Relaxed structures from a DFT study of cyclo[C(CHCH2)CHCHCHCH] adsorbed on Ni(111)

They can include metastable forms and reference structures, such as a clean host or a free molecule. Learned potentials proposed many of the starting structures, and made any amorphous part.

A slab (C7H7Ni64, net moment 38.2 μB), relaxed in rev-vdW-DF2 with the first 32 atoms held:
78
Lattice="9.8909 0 0 -4.9455 8.5658 0 0 0 22.5" pbc="T T F"
Ni 0 0 6
Ni 2.473 0 6
Ni 4.946 0 6
Ni 7.418 0 6
Ni -1.236 2.141 6
Ni 1.236 2.141 6
Ni 3.709 2.141 6
Ni 6.182 2.141 6
Ni -2.473 4.283 6
Ni 0 4.283 6
Ni 2.473 4.283 6
Ni 4.946 4.283 6
Ni -3.709 6.424 6
Ni -1.236 6.424 6
Ni 1.236 6.424 6
Ni 3.709 6.424 6
Ni 0 1.428 8.019
Ni 2.473 1.428 8.019
Ni 4.946 1.428 8.019
Ni 7.418 1.428 8.019
Ni -1.236 3.569 8.019
Ni 1.236 3.569 8.019
Ni 3.709 3.569 8.019
Ni 6.182 3.569 8.019
Ni -2.473 5.71 8.019
Ni 0 5.71 8.019
Ni 2.473 5.71 8.019
Ni 4.946 5.71 8.019
Ni -3.709 7.852 8.019
Ni -1.236 7.852 8.019
Ni 1.236 7.852 8.019
Ni 3.709 7.852 8.019
Ni 1.224 0.702 10.04
Ni 3.716 0.714 10.016
Ni 8.654 0.718 10.043
Ni -0.002 2.849 10.02
Ni 4.963 2.847 10.034
Ni 2.48 2.857 10.018
Ni 7.417 2.85 10.05
Ni 1.238 4.991 10.021
Ni 3.723 5.007 10.05
Ni 6.201 4.978 10.048
Ni -2.468 7.135 10.017
Ni 0.006 7.133 10.013
Ni 2.482 7.145 10.036
Ni 4.945 7.133 10.033
Ni 6.205 0.713 10.054
Ni -1.252 4.978 10.052
Ni 1.273 2.143 12.005
Ni 3.693 2.138 12.009
Ni -1.169 2.167 12.046
Ni 0.033 4.296 12.011
Ni 2.478 4.282 12.024
Ni 4.934 4.293 12.02
Ni -3.677 6.425 11.997
Ni -1.227 6.439 12.013
Ni 1.219 6.403 11.997
Ni -0.03 8.545 11.996
Ni -2.458 8.563 12.022
Ni 6.14 2.132 12.102
Ni 3.716 6.421 12.088
Ni -4.903 8.543 12.062
Ni 2.461 8.539 12.11
Ni -2.469 4.303 12.204
C 3.712 7.925 13.803
C 7.439 1.577 14.02
C -1.287 2.463 14.01
H 4.686 8.43 14.017
C 7.461 0.133 14.071
C 6.24 2.402 14.086
C -1.789 3.839 14.105
C 6.665 3.798 14.133
H 3.714 6.904 14.225
H 5.299 2.051 14.516
H -0.335 2.173 14.462
H 6.035 4.6 14.518
H -1.191 4.658 14.508
H 1.648 8.199 14.516

A slab (C7H7Ni64, net moment 37.8 μB), relaxed in rev-vdW-DF2 with the first 32 atoms held:
78
Lattice="9.8909 0 0 -4.9455 8.5658 0 0 0 22.5" pbc="T T F"
Ni 0 0 6
Ni 2.473 0 6
Ni 4.946 0 6
Ni 7.418 0 6
Ni -1.236 2.141 6
Ni 1.236 2.141 6
Ni 3.709 2.141 6
Ni 6.182 2.141 6
Ni -2.473 4.283 6
Ni 0 4.283 6
Ni 2.473 4.283 6
Ni 4.946 4.283 6
Ni -3.709 6.424 6
Ni -1.236 6.424 6
Ni 1.236 6.424 6
Ni 3.709 6.424 6
Ni 0 1.428 8.019
Ni 2.473 1.428 8.019
Ni 4.946 1.428 8.019
Ni 7.418 1.428 8.019
Ni -1.236 3.569 8.019
Ni 1.236 3.569 8.019
Ni 3.709 3.569 8.019
Ni 6.182 3.569 8.019
Ni -2.473 5.71 8.019
Ni 0 5.71 8.019
Ni 2.473 5.71 8.019
Ni 4.946 5.71 8.019
Ni -3.709 7.852 8.019
Ni -1.236 7.852 8.019
Ni 1.236 7.852 8.019
Ni 3.709 7.852 8.019
Ni 1.245 0.725 10.044
Ni 3.715 0.723 10.028
Ni 6.187 0.712 10.021
Ni 8.66 0.71 10.017
Ni 2.479 2.847 10.048
Ni 7.422 2.856 10.019
Ni -1.227 4.99 10.029
Ni 1.251 4.986 10.03
Ni 6.169 4.987 10.036
Ni -2.47 7.142 10.027
Ni 0.009 7.135 10.018
Ni 2.497 7.122 10.047
Ni 4.947 7.128 10.027
Ni 0.024 2.843 10.051
Ni 4.937 2.866 10.052
Ni 3.703 4.99 10.054
Ni 7.42 0.001 12.02
Ni 6.206 2.135 12.009
Ni 8.631 2.132 12.011
Ni -2.467 4.278 12.014
Ni -0.025 4.293 12.019
Ni -3.676 6.432 12.004
Ni -1.229 6.424 12.022
Ni 1.228 6.445 11.998
Ni -2.461 8.542 12.02
Ni 0.021 8.549 12.01
Ni 4.935 8.559 11.998
Ni 3.748 2.102 12.085
Ni 2.431 4.294 12.078
Ni 4.947 4.311 12.13
Ni 1.205 2.1 12.177
Ni 3.756 6.455 12.161
C 3.411 2.282 14.031
C 3.269 3.745 14.003
C 1.848 4.066 14.019
C 2.061 1.723 14.093
C 1.111 2.802 14.104
C 4.368 4.683 14.065
C 4.129 6.116 14.099
H 1.447 4.997 14.425
H 1.85 0.719 14.467
H 4.261 1.798 14.523
H 0.104 2.729 14.515
H 5.323 4.3 14.456
H 3.157 6.457 14.487
H 4.961 6.715 14.486

A slab (C7H7Ni64, net moment 38.1 μB), relaxed in rev-vdW-DF2 with the first 32 atoms held:
78
Lattice="9.8909 0 0 -4.9455 8.5658 0 0 0 22.5" pbc="T T F"
Ni 0 0 6
Ni 2.473 0 6
Ni 4.946 0 6
Ni 7.418 0 6
Ni -1.236 2.141 6
Ni 1.236 2.141 6
Ni 3.709 2.141 6
Ni 6.182 2.141 6
Ni -2.473 4.283 6
Ni 0 4.283 6
Ni 2.473 4.283 6
Ni 4.946 4.283 6
Ni -3.709 6.424 6
Ni -1.236 6.424 6
Ni 1.236 6.424 6
Ni 3.709 6.424 6
Ni 0 1.428 8.019
Ni 2.473 1.428 8.019
Ni 4.946 1.428 8.019
Ni 7.418 1.428 8.019
Ni -1.236 3.569 8.019
Ni 1.236 3.569 8.019
Ni 3.709 3.569 8.019
Ni 6.182 3.569 8.019
Ni -2.473 5.71 8.019
Ni 0 5.71 8.019
Ni 2.473 5.71 8.019
Ni 4.946 5.71 8.019
Ni -3.709 7.852 8.019
Ni -1.236 7.852 8.019
Ni 1.236 7.852 8.019
Ni 3.709 7.852 8.019
Ni 1.244 0.709 10.016
Ni 3.719 0.734 10.045
Ni 6.197 0.707 10.038
Ni 8.653 0.702 10.037
Ni 0.012 2.849 10.023
Ni 7.419 2.848 10.026
Ni 2.494 2.851 10.042
Ni -1.231 4.994 10.017
Ni 1.251 4.998 10.038
Ni 6.175 4.984 10.03
Ni -2.464 7.139 10.014
Ni 0.012 7.132 10.027
Ni 2.482 7.128 10.036
Ni 4.94 7.121 10.034
Ni 4.941 2.852 10.056
Ni 3.715 4.99 10.059
Ni 0.034 0.009 12.004
Ni -1.227 2.13 12.021
Ni 1.226 2.115 12.008
Ni 6.218 2.119 12.019
Ni -2.44 4.277 12.011
Ni -0.02 4.277 12.004
Ni -3.666 6.432 11.994
Ni -1.232 6.417 12.019
Ni -2.464 8.544 12.011
Ni -0.013 8.557 11.997
Ni 2.428 4.253 12.053
Ni 5.005 4.286 12.102
Ni 1.221 6.445 12.063
Ni 3.735 6.439 12.116
Ni 2.487 8.547 12.092
Ni 3.725 2.119 12.205
C 2.434 7.065 13.822
C 2.522 3.96 14.02
C 3.675 4.859 14.031
H 1.464 6.553 14.038
C 3.036 2.589 14.107
C 4.472 2.646 14.132
C 4.883 4.045 14.088
C 3.64 6.303 14.081
H 2.426 8.086 14.241
H 2.447 1.762 14.507
H 5.112 1.849 14.513
H 1.561 4.24 14.46
H 5.821 4.404 14.518
H 4.502 6.811 14.528

A slab (C7H7Ni64, net moment 38 μB), relaxed in rev-vdW-DF2 with the first 32 atoms held:
78
Lattice="9.8909 0 0 -4.9455 8.5658 0 0 0 22.5" pbc="T T F"
Ni 0 0 6
Ni 2.473 0 6
Ni 4.946 0 6
Ni 7.418 0 6
Ni -1.236 2.141 6
Ni 1.236 2.141 6
Ni 3.709 2.141 6
Ni 6.182 2.141 6
Ni -2.473 4.283 6
Ni 0 4.283 6
Ni 2.473 4.283 6
Ni 4.946 4.283 6
Ni -3.709 6.424 6
Ni -1.236 6.424 6
Ni 1.236 6.424 6
Ni 3.709 6.424 6
Ni 0 1.428 8.019
Ni 2.473 1.428 8.019
Ni 4.946 1.428 8.019
Ni 7.418 1.428 8.019
Ni -1.236 3.569 8.019
Ni 1.236 3.569 8.019
Ni 3.709 3.569 8.019
Ni 6.182 3.569 8.019
Ni -2.473 5.71 8.019
Ni 0 5.71 8.019
Ni 2.473 5.71 8.019
Ni 4.946 5.71 8.019
Ni -3.709 7.852 8.019
Ni -1.236 7.852 8.019
Ni 1.236 7.852 8.019
Ni 3.709 7.852 8.019
Ni 1.222 0.7 10.044
Ni 3.712 0.71 10.013
Ni 6.204 0.702 10.033
Ni 7.43 2.848 10.025
Ni 0.007 2.861 10.037
Ni 2.479 2.858 10.028
Ni 4.952 2.851 10.017
Ni -1.22 4.989 10.037
Ni 1.246 5 10.035
Ni 3.709 4.997 10.036
Ni 6.188 5 10.025
Ni -2.466 7.136 10.016
Ni 0.022 7.132 10.033
Ni 4.946 7.147 10.041
Ni 8.668 0.698 10.058
Ni 2.482 7.136 10.059
Ni 2.502 0.005 12.01
Ni 4.93 0.017 11.995
Ni 1.26 2.119 11.997
Ni 3.725 2.134 12.019
Ni -1.226 2.168 12.014
Ni 6.181 2.155 12.011
Ni -2.459 4.281 12.021
Ni 4.971 4.252 12.005
Ni -3.671 6.415 12.015
Ni -1.252 6.432 12.002
Ni 7.402 0.035 12.108
Ni 2.472 4.244 12.062
Ni 0.017 4.288 12.095
Ni 1.218 6.424 12.114
Ni 3.762 6.384 12.051
Ni 0.029 0.008 12.205
C 1.322 4.989 13.818
H 2.242 4.389 14.031
C 4.005 6.556 14.018
C 2.663 7.136 14.028
C 7.741 0.021 14.089
C 9.168 0.332 14.139
C 1.411 6.413 14.076
C 4.96 7.665 14.101
H 0.437 4.486 14.245
H 6.978 0.667 14.529
H -0.331 1.27 14.534
H 4.223 5.577 14.451
H 0.554 6.925 14.526
H -3.918 7.544 14.486

A slab (C7H7Ni64, net moment 38.2 μB), relaxed in rev-vdW-DF2 with the first 32 atoms held:
78
Lattice="9.8909 0 0 -4.9455 8.5658 0 0 0 22.5" pbc="T T F"
Ni 0 0 6
Ni 2.473 0 6
Ni 4.946 0 6
Ni 7.418 0 6
Ni -1.236 2.141 6
Ni 1.236 2.141 6
Ni 3.709 2.141 6
Ni 6.182 2.141 6
Ni -2.473 4.283 6
Ni 0 4.283 6
Ni 2.473 4.283 6
Ni 4.946 4.283 6
Ni -3.709 6.424 6
Ni -1.236 6.424 6
Ni 1.236 6.424 6
Ni 3.709 6.424 6
Ni 0 1.428 8.019
Ni 2.473 1.428 8.019
Ni 4.946 1.428 8.019
Ni 7.418 1.428 8.019
Ni -1.236 3.569 8.019
Ni 1.236 3.569 8.019
Ni 3.709 3.569 8.019
Ni 6.182 3.569 8.019
Ni -2.473 5.71 8.019
Ni 0 5.71 8.019
Ni 2.473 5.71 8.019
Ni 4.946 5.71 8.019
Ni -3.709 7.852 8.019
Ni -1.236 7.852 8.019
Ni 1.236 7.852 8.019
Ni 3.709 7.852 8.019
Ni 1.239 0.714 10.02
Ni 3.719 0.713 10.022
Ni 6.191 0.73 10.04
Ni 8.661 0.725 10.026
Ni 2.483 2.853 10.022
Ni 7.413 2.859 10.049
Ni -1.228 4.981 10.047
Ni 3.726 4.983 10.042
Ni 6.187 4.986 10.037
Ni -2.465 7.128 10.018
Ni 0.013 7.134 10.01
Ni 2.475 7.128 10.021
Ni 4.95 7.132 10.021
Ni -0.003 2.873 10.06
Ni 4.966 2.856 10.061
Ni 1.225 4.981 10.054
Ni 2.478 0.001 12.022
Ni 1.262 2.114 12.006
Ni 3.696 2.122 12.017
Ni 8.67 2.108 12.018
Ni 2.489 4.273 12.011
Ni 1.254 6.425 12.022
Ni 3.712 6.427 12.016
Ni -3.709 6.454 12.01
Ni -1.219 6.47 11.981
Ni 0.004 8.545 12.005
Ni 2.488 8.526 12.004
Ni -4.931 8.557 12.016
Ni -2.473 4.328 12.069
Ni 4.932 4.292 12.136
Ni 6.173 2.087 12.165
Ni 0.037 4.291 12.234
C 7.035 2.306 14.035
C 7.777 3.579 13.988
C 6.801 4.656 14.006
C 5.63 2.613 14.099
C -0.666 3.673 14.109
C 5.462 4.066 14.068
C 0.056 4.895 14.172
H -0.484 5.835 14.335
H 7.477 1.388 14.428
H -0.157 2.752 14.418
H -2.878 5.665 14.367
H 4.871 1.939 14.498
H 4.64 4.561 14.593
H 1.063 4.88 14.596
